Relaxed structures: SrIr2As2

Films of SrIr2As2 with (100) faces were cut to different thicknesses. Each has the bulk's composition, and bare surfaces. The in-plane lattice was held at the bulk's, and all atoms relaxed.

The (100) surface of SrIr2As2 (I4/mmm), 4.0 Å film, relaxed in r2SCAN:
10
Lattice="4.0535 0 0 0 12.2722 0 0 0 15.0176" pbc="T T F"
As 2.027 3.09 5.784
As 2.027 9.183 5.784
Ir 0 3.64 6.842
Ir 0 8.632 6.842
Sr 2.027 6.136 7.118
Sr 0 0 7.899
Ir 2.027 2.496 8.175
Ir 2.027 9.776 8.175
As 0 3.046 9.234
As 0 9.226 9.234

The (100) surface of SrIr2As2 (I4/mmm), 4.0 Å film, relaxed in PBEsol:
10
Lattice="4.0344 0 0 0 12.0461 0 0 0 15.0176" pbc="T T F"
As 2.017 3.016 5.772
As 2.017 9.03 5.772
Ir 0 3.574 6.842
Ir 0 8.472 6.842
Sr 2.017 6.023 7.148
Sr 0 0 7.87
Ir 2.017 2.449 8.175
Ir 2.017 9.597 8.175
As 0 3.007 9.246
As 0 9.04 9.246

The (100) surface of SrIr2As2 (I4/mmm), 6.1 Å film, relaxed in r2SCAN:
15
Lattice="4.0535 0 0 0 12.2722 0 0 0 17.0352" pbc="T T F"
As 2.027 2.099 6.259
Sr 2.027 6.136 6.286
As 2.027 10.173 6.259
Ir 0 3.274 6.577
Ir 0 8.998 6.577
Sr 0 0 8.518
Ir 2.027 3.258 8.518
As 0 4.608 8.518
As 0 7.664 8.518
Ir 2.027 9.015 8.518
Ir 0 3.274 10.458
Ir 0 8.998 10.458
Sr 2.027 6.136 10.749
As 2.027 2.099 10.776
As 2.027 10.173 10.776

The (100) surface of SrIr2As2 (I4/mmm), 6.1 Å film, relaxed in PBEsol:
15
Lattice="4.0344 0 0 0 12.0461 0 0 0 17.0352" pbc="T T F"
As 2.017 2.006 6.268
Sr 2.017 6.023 6.291
As 2.017 10.04 6.268
Ir 0 3.197 6.584
Ir 0 8.849 6.584
Sr 0 0 8.518
Ir 2.017 3.168 8.518
As 0 4.544 8.518
As 0 7.502 8.518
Ir 2.017 8.878 8.518
Ir 0 3.197 10.451
Ir 0 8.849 10.451
Sr 2.017 6.023 10.745
As 2.017 2.006 10.767
As 2.017 10.04 10.767

The (100) surface of SrIr2As2 (I4/mmm), 8.1 Å film, relaxed in r2SCAN:
20
Lattice="4.0535 0 0 0 12.2722 0 0 0 19.0529" pbc="T T F"
As 2.027 2.458 6.122
As 2.027 9.814 6.122
Sr 2.027 6.136 6.307
Ir 0 3.534 6.68
Ir 0 8.738 6.68
Sr 0 0 7.585
Ir 2.027 3.273 8.532
Ir 2.027 8.999 8.532
As 0 4.586 8.848
As 0 7.687 8.848
As 2.027 1.551 10.205
As 2.027 10.722 10.205
Ir 0 2.863 10.52
Ir 0 9.409 10.52
Sr 2.027 6.136 11.468
Ir 2.027 2.602 12.373
Ir 2.027 9.671 12.373
Sr 0 0 12.746
As 0 3.678 12.931
As 0 8.594 12.931

The (100) surface of SrIr2As2 (I4/mmm), 8.1 Å film, relaxed in PBEsol:
20
Lattice="4.0344 0 0 0 12.0461 0 0 0 19.0529" pbc="T T F"
As 2.017 2.373 6.137
As 2.017 9.673 6.137
Sr 2.017 6.023 6.3
Ir 0 3.468 6.687
Ir 0 8.578 6.687
Sr 0 0 7.61
Ir 2.017 3.211 8.534
Ir 2.017 8.835 8.534
As 0 4.537 8.848
As 0 7.509 8.848
As 2.017 1.486 10.205
As 2.017 10.56 10.205
Ir 0 2.812 10.519
Ir 0 9.235 10.519
Sr 2.017 6.023 11.443
Ir 2.017 2.555 12.365
Ir 2.017 9.491 12.365
Sr 0 0 12.753
As 0 3.65 12.916
As 0 8.396 12.916
